Relaxed crystal structures

Ca2NiAg (P4/mmm), relaxed in r2SCAN:
{"group": "P4/mmm", "cell": {"a": 5.036, "c": 3.541}, "sites": [["Ca", "2e", 0, 0.5, 0.5], ["Ni", "1a", 0, 0, 0], ["Ag", "1c", 0.5, 0.5, 0]]}

Ca2NiAg (Pmma), relaxed in r2SCAN:
{"group": "Pmma", "cell": {"a": 4.202, "b": 4.27, "c": 10.887}, "sites": [["Ag", "2e", 0.25, 0, 0.4202], ["Ca", "2f", 0.25, 0.5, 0.6609], ["Ni", "2f", 0.25, 0.5, 0.9571], ["Ca", "2e", 0.25, 0, 0.1281]]}

Ca2NiAg (Imma), relaxed in r2SCAN:
{"group": "Imma", "cell": {"a": 4.43, "b": 4.061, "c": 21.641}, "sites": [["Ni", "4e", 0, 0.25, 0.978], ["Ca", "4e", 0, 0.25, 0.4354], ["Ag", "4e", 0, 0.25, 0.2882], ["Ca", "4e", 0, 0.25, 0.8303]]}

Ca2NiAg (P2/m), relaxed in r2SCAN:
{"group": "P2/m", "cell": {"a": 13.96, "b": 3.958, "c": 14.88, "beta": 89.99}, "sites": [["Ni", "2n", 0.1672, 0.5, 0.4937], ["Ni", "2n", 0.3323, 0.5, 0.4913], ["Ni", "2m", 0.0832, 0, 0.4975], ["Ni", "2m", 0.4161, 0, 0.4951], ["Ca", "2n", 0.9958, 0.5, 0.3762], ["Ca", "2m", 0.2477, 0, 0.3622], ["Ca", "2n", 0.5073, 0.5, 0.3766], ["Ca", "2m", 0.7498, 0, 0.3813], ["Ca", "2m", 0.2361, 0, 0.092], ["Ca", "2m", 0.9771, 0, 0.137], ["Ca", "2n", 0.7344, 0.5, 0.134], ["Ca", "2n", 0.4586, 0.5, 0.1266], ["Ag", "2n", 0.0979, 0.5, 0.0135], ["Ag", "2n", 0.1365, 0.5, 0.2134], ["Ag", "2m", 0.5952, 0, 0.0334], ["Ag", "2m", 0.5936, 0, 0.2262]]}

Ca2NiAg (C2/m), relaxed in r2SCAN:
{"group": "C2/m", "cell": {"a": 14.645, "b": 4.022, "c": 8.056, "beta": 120.53}, "sites": [["Ca", "4i", 0.2989, 0, 0.2421], ["Ca", "4i", 0.0508, 0, 0.2816], ["Ag", "4i", 0.6086, 0, 0.0462], ["Ni", "4i", 0.7275, 0, 0.4225]]}

Ca2NiAg (C2/m), relaxed in r2SCAN:
{"group": "C2/m", "cell": {"a": 14.781, "b": 3.982, "c": 70.458, "beta": 98.35}, "sites": [["Ca", "4i", 0.134, 0, 0.9982], ["Ca", "4i", 0.3696, 0, 0.05], ["Ca", "4i", 0.102, 0, 0.0536], ["Ca", "4i", 0.6065, 0, 0.1018], ["Ca", "4i", 0.339, 0, 0.1054], ["Ca", "4i", 0.8443, 0, 0.1536], ["Ca", "4i", 0.5759, 0, 0.157], ["Ca", "4i", 0.081, 0, 0.2054], ["Ca", "4i", 0.8145, 0, 0.2088], ["Ca", "4i", 0.3155, 0, 0.2568], ["Ca", "4i", 0.0599, 0, 0.2619], ["Ca", "4i", 0.8686, 0, 0.3041], ["Ca", "4i", 0.6207, 0, 0.3101], ["Ca", "4i", 0.4294, 0, 0.3519], ["Ca", "4i", 0.1818, 0, 0.3587], ["Ca", "4i", 0.9925, 0, 0.3999], ["Ca", "4i", 0.7462, 0, 0.4072], ["Ca", "4i", 0.5573, 0, 0.448], ["Ca", "4i", 0.3115, 0, 0.4555], ["Ca", "4i", 0.1226, 0, 0.4962], ["Ag", "4i", 0.5202, 0, 0.0206], ["Ag", "4i", 0.7155, 0, 0.0312], ["Ag", "4i", 0.7565, 0, 0.0724], ["Ag", "4i", 0.952, 0, 0.083], ["Ag", "4i", 0.9937, 0, 0.1241], ["Ag", "4i", 0.1893, 0, 0.1347], ["Ag", "4i", 0.2309, 0, 0.1758], ["Ag", "4i", 0.4267, 0, 0.1867], ["Ag", "4i", 0.4691, 0, 0.2282], ["Ag", "4i", 0.665, 0, 0.2379], ["Ni", "4i", 0.7074, 0, 0.275], ["Ni", "4i", 0.2244, 0, 0.2908], ["Ni", "4i", 0.2647, 0, 0.3232], ["Ni", "4i", 0.7843, 0, 0.3392], ["Ni", "4i", 0.8268, 0, 0.3714], ["Ni", "4i", 0.3472, 0, 0.3873], ["Ni", "4i", 0.3912, 0, 0.4196], ["Ni", "4i", 0.9121, 0, 0.4356], ["Ni", "4i", 0.9565, 0, 0.4679], ["Ni", "4i", 0.4776, 0, 0.4839]]}

Ca2NiAg (Pnma), relaxed in r2SCAN:
{"group": "Pnma", "cell": {"a": 8.057, "b": 4.053, "c": 12.198}, "sites": [["Ni", "4c", 0.057, 0.25, 0.0242], ["Ag", "4c", 0.3165, 0.25, 0.152], ["Ca", "4c", 0.9761, 0.25, 0.7971], ["Ca", "4c", 0.6984, 0.25, 0.0467]]}

Ca2NiAg (Cmcm), relaxed in r2SCAN:
{"group": "Cmcm", "cell": {"a": 3.921, "b": 25.998, "c": 3.832}, "sites": [["Ni", "4c", 0, 0.0241, 0.25], ["Ca", "4c", 0, 0.4404, 0.25], ["Ag", "4c", 0, 0.1275, 0.25], ["Ca", "4c", 0, 0.3051, 0.25]]}

Ca2NiAg (C2/m), relaxed in r2SCAN:
{"group": "C2/m", "cell": {"a": 14.723, "b": 3.992, "c": 27.896, "beta": 92.89}, "sites": [["Ca", "4i", 0.0607, 0, 0.2543], ["Ca", "4i", 0.1263, 0, 0.4928], ["Ca", "4i", 0.1507, 0, 0.8748], ["Ca", "4i", 0.1979, 0, 0.734], ["Ca", "4i", 0.3384, 0, 0.3861], ["Ca", "4i", 0.3648, 0, 0.0039], ["Ca", "4i", 0.4093, 0, 0.6272], ["Ca", "4i", 0.4183, 0, 0.8659], ["Ni", "4i", 0.0235, 0, 0.58], ["Ni", "4i", 0.0473, 0, 0.6612], ["Ni", "4i", 0.4436, 0, 0.2993], ["Ni", "4i", 0.4876, 0, 0.4597], ["Ag", "4i", 0.012, 0, 0.0514], ["Ag", "4i", 0.2033, 0, 0.0785], ["Ag", "4i", 0.2271, 0, 0.1823], ["Ag", "4i", 0.4191, 0, 0.2065]]}
